Relaxed crystal structures

Fe5Co3 (P4/mmm), relaxed in r2SCAN:
{"group": "P4/mmm", "cell": {"a": 5.686, "c": 2.825}, "sites": [["Fe", "1a", 0, 0, 0], ["Co", "1c", 0.5, 0.5, 0], ["Co", "2f", 0, 0.5, 0], ["Fe", "4k", 0.2514, 0.2514, 0.5]]}

Fe2CoNi (P4/mmm), relaxed in r2SCAN:
{"group": "P4/mmm", "cell": {"a": 3.863, "c": 3.066}, "sites": [["Co", "1a", 0, 0, 0], ["Ni", "1c", 0.5, 0.5, 0], ["Fe", "2e", 0, 0.5, 0.5]]}

Fe3Co (R-3m), relaxed in r2SCAN:
{"group": "R-3m", "cell": {"a": 4.021, "c": 19.687}, "sites": [["Fe", "3a", 0, 0, 0], ["Fe", "6c", 0, 0, 0.1258], ["Fe", "6c", 0, 0, 0.2516], ["Co", "6c", 0, 0, 0.3753], ["Fe", "3b", 0, 0, 0.5]]}
